Relaxed structures: Fm-3m Pt(110) on Pnma LaGaO3(100)

4 cells of Pt(110) on 1 of LaGaO3(100), with [1-10] along [001]; the film is strained by −1.0% and −1.3% in the plane and +2.1% along its normal. The learned potential PET-MAD placed the film on the substrate, for up to three pairs of terminations. DFT then relaxed up to 6 Å on each side of the interface, with the rest of the substrate held and the rest of the film rigid, and the same atoms of each slab alone.

The interface (Ga14La14O42Pt36), relaxed in r2SCAN+rVV10:
106
Lattice="5.5103 0 0 0 7.7711 0 0 0 44.8" pbc="T T F"
O 1.032 3.967 6.755
O 1.028 7.688 6.755
La 0.16 1.944 7.602
O 3.164 5.83 7.607
O 2.596 1.939 7.783
Ga 2.615 3.963 7.796
La 0.061 5.83 7.818
Ga 2.613 7.696 7.796
O 4.293 0.219 8.857
O 4.291 3.667 8.853
O 1.589 4.148 9.39
O 1.587 7.505 9.388
La 2.841 1.942 10.311
O 0.347 1.943 10.452
Ga 5.508 3.898 10.471
O 5.153 5.828 10.461
Ga 5.508 7.759 10.471
La 2.749 5.828 10.665
O 4.005 0.286 11.715
O 4.006 3.598 11.715
O 1.233 4.173 12.017
O 1.233 7.484 12.017
La 5.482 1.943 13.121
Ga 2.755 0 13.243
Ga 2.755 3.886 13.243
O 3.137 5.828 13.193
O 2.374 1.943 13.292
La 0.028 5.828 13.364
O 4.277 0.287 14.469
O 4.277 3.599 14.469
O 1.522 4.173 14.762
O 1.522 7.484 14.762
La 2.784 1.943 15.866
O 5.129 5.828 15.938
Ga 0 0 15.988
O 0.382 1.943 16.038
Ga 0 3.886 15.988
La 2.727 5.828 16.11
O 3.988 0.287 17.214
O 3.988 3.599 17.214
O 1.233 4.173 17.507
O 1.233 7.484 17.507
La 5.482 1.943 18.612
Ga 2.755 0 18.733
Ga 2.755 3.886 18.733
O 3.137 5.828 18.684
O 2.374 1.943 18.783
La 0.028 5.828 18.855
O 4.29 0.267 19.931
O 4.29 3.618 19.931
O 1.521 4.155 20.277
O 1.521 7.502 20.277
La 2.775 1.943 21.331
O 0.34 1.943 21.522
Ga 5.491 3.897 21.476
O 5.169 5.829 21.45
Ga 5.491 7.76 21.476
La 2.723 5.828 21.633
O 3.916 0.231 22.611
O 3.915 3.654 22.611
O 1.181 4.137 23.093
O 1.181 7.519 23.092
La 0.023 1.942 24.017
Ga 2.777 0.029 24.233
O 2.407 1.943 24.156
Ga 2.777 3.856 24.233
O 2.995 5.828 24.157
La 0.015 5.828 24.416
O 4.492 0.132 25.103
O 4.492 3.753 25.102
Pt 1.818 3.9 26.877
Pt 1.818 7.74 26.877
Pt 4.56 3.876 27.076
Pt 4.56 7.762 27.076
Pt 0.483 1.934 28.228
Pt 3.159 1.934 28.265
Pt 0.475 5.819 28.252
Pt 3.163 5.819 28.277
Pt 1.819 3.873 29.717
Pt 4.579 3.873 29.691
Pt 1.819 7.764 29.717
Pt 4.579 7.764 29.691
Pt 0.438 1.933 31.119
Pt 3.196 1.933 31.13
Pt 0.439 5.819 31.121
Pt 3.195 5.819 31.131
Pt 1.814 3.876 32.541
Pt 4.569 3.876 32.541
Pt 1.814 7.761 32.541
Pt 4.569 7.761 32.541
Pt 0.438 1.933 33.934
Pt 3.193 1.933 33.934
Pt 0.438 5.819 33.934
Pt 3.193 5.819 33.934
Pt 1.817 3.877 35.354
Pt 4.572 3.877 35.354
Pt 1.817 7.763 35.354
Pt 4.572 7.763 35.354
Pt 0.442 1.934 36.854
Pt 3.197 1.934 36.854
Pt 0.442 5.819 36.854
Pt 3.197 5.819 36.854
Pt 1.823 3.877 38.082
Pt 4.578 3.877 38.082
Pt 1.823 7.762 38.082
Pt 4.578 7.762 38.082

The strained slab of Fm-3m Pt(110) alone (Pt36), relaxed in r2SCAN+rVV10:
36
Lattice="5.5103 0 0 0 7.7711 0 0 0 25.6" pbc="T T F"
Pt 1.784 3.873 7.293
Pt 4.539 3.873 7.293
Pt 1.784 7.759 7.293
Pt 4.539 7.759 7.293
Pt 0.405 1.93 8.525
Pt 3.16 1.93 8.525
Pt 0.405 5.816 8.525
Pt 3.16 5.816 8.525
Pt 1.78 3.873 10.014
Pt 4.535 3.873 10.014
Pt 1.78 7.758 10.014
Pt 4.535 7.758 10.014
Pt 0.401 1.93 11.402
Pt 3.156 1.93 11.402
Pt 0.401 5.815 11.402
Pt 3.156 5.815 11.402
Pt 1.779 3.873 12.807
Pt 4.534 3.873 12.807
Pt 1.779 7.758 12.807
Pt 4.534 7.758 12.807
Pt 0.402 1.93 14.2
Pt 3.157 1.93 14.2
Pt 0.402 5.816 14.2
Pt 3.157 5.816 14.2
Pt 1.781 3.874 15.62
Pt 4.537 3.874 15.62
Pt 1.781 7.76 15.62
Pt 4.537 7.76 15.62
Pt 0.407 1.931 17.12
Pt 3.162 1.931 17.12
Pt 0.407 5.816 17.12
Pt 3.162 5.816 17.12
Pt 1.788 3.873 18.349
Pt 4.543 3.873 18.349
Pt 1.788 7.759 18.349
Pt 4.543 7.759 18.349

The interface (Ga14La14O42Pt36), relaxed in r2SCAN+rVV10:
106
Lattice="5.5103 0 0 0 7.7711 0 0 0 44.8" pbc="T T F"
O 4.745 7.749 6.733
O 1.026 3.901 6.779
O 2.537 1.768 7.687
O 2.949 5.832 7.726
Ga 3.117 7.728 7.715
La 0.128 1.846 7.761
Ga 2.582 3.889 7.799
La 0.034 5.755 7.816
O 4.255 3.638 8.744
O 1.3 7.517 9.115
O 4.018 0.18 9.337
O 1.591 4.049 9.427
La 2.779 1.924 10.421
O 0.307 1.94 10.512
Ga 0.008 3.883 10.541
O 5.134 5.769 10.459
Ga 5.49 7.729 10.531
La 2.716 5.895 10.574
O 3.98 3.593 11.713
O 4.046 0.281 11.862
O 1.233 4.173 12.041
O 1.233 7.484 12.041
La 5.482 1.943 13.145
O 3.137 5.828 13.217
Ga 2.755 0 13.267
O 2.374 1.943 13.317
Ga 2.755 3.886 13.267
La 0.028 5.828 13.389
O 4.277 0.287 14.493
O 4.277 3.599 14.493
O 1.522 4.173 14.787
O 1.522 7.484 14.787
La 2.784 1.943 15.891
Ga 0 0 16.013
Ga 0 3.886 16.013
O 5.129 5.828 15.963
O 0.382 1.943 16.062
La 2.727 5.828 16.134
O 3.988 0.287 17.239
O 3.988 3.599 17.239
O 1.233 4.173 17.532
O 1.233 7.484 17.532
La 5.482 1.943 18.636
O 3.137 5.828 18.708
Ga 2.755 0 18.758
O 2.374 1.943 18.808
Ga 2.755 3.886 18.758
La 0.028 5.828 18.88
O 4.331 3.656 19.921
O 4.146 0.253 20.149
O 1.39 7.494 20.115
O 1.558 4.154 20.322
Ga 0.069 0.04 21.505
La 2.774 1.936 21.457
O 0.324 1.982 21.544
Ga 5.5 3.898 21.491
La 2.768 5.869 21.545
O 5.23 5.861 21.531
O 3.9 3.743 22.579
O 1.598 7.65 22.688
O 4.339 0.223 23.082
O 1.151 4.117 23.152
O 2.529 2.012 24.116
O 3.004 5.884 24.122
La 0.076 2.001 24.197
Ga 2.791 3.926 24.201
La 5.463 5.901 24.228
Ga 2.764 0.061 24.273
O 4.446 3.854 25.137
O 1.07 7.755 25.162
Pt 4.017 0.227 26.884
Pt 1.433 4.113 26.933
Pt 1.308 0.235 27.11
Pt 4.153 4.112 27.091
Pt 2.733 2.165 28.296
Pt 5.483 2.171 28.283
Pt 2.733 6.051 28.291
Pt 5.485 6.058 28.275
Pt 1.358 0.225 29.732
Pt 4.115 0.222 29.729
Pt 4.105 4.112 29.723
Pt 1.349 4.112 29.754
Pt 2.733 2.167 31.156
Pt 5.484 2.167 31.154
Pt 2.734 6.058 31.156
Pt 5.486 6.057 31.154
Pt 1.354 0.228 32.569
Pt 4.109 0.228 32.569
Pt 1.354 4.114 32.569
Pt 4.109 4.114 32.569
Pt 2.733 2.171 33.962
Pt 5.488 2.171 33.962
Pt 2.733 6.057 33.962
Pt 5.488 6.057 33.962
Pt 1.357 0.23 35.382
Pt 4.112 0.23 35.382
Pt 1.357 4.115 35.382
Pt 4.112 4.115 35.382
Pt 2.737 2.172 36.882
Pt 5.492 2.172 36.882
Pt 2.737 6.057 36.882
Pt 5.492 6.057 36.882
Pt 1.363 0.229 38.11
Pt 4.118 0.229 38.11
Pt 1.363 4.115 38.11
Pt 4.118 4.115 38.11
